Relaxed crystal structures

CuZnGaSe3 (C2221), relaxed in r2SCAN+rVV10:
{"group": "C222_1", "cell": {"a": 5.616, "b": 16.668, "c": 5.592}, "sites": [["Cu", "4b", 0, 0.9168, 0.25], ["Ga", "4b", 0, 0.5818, 0.25], ["Zn", "4b", 0, 0.2519, 0.25], ["Se", "4a", 0.7563, 0, 0], ["Se", "8c", 0.2466, 0.1646, 1.002]]}
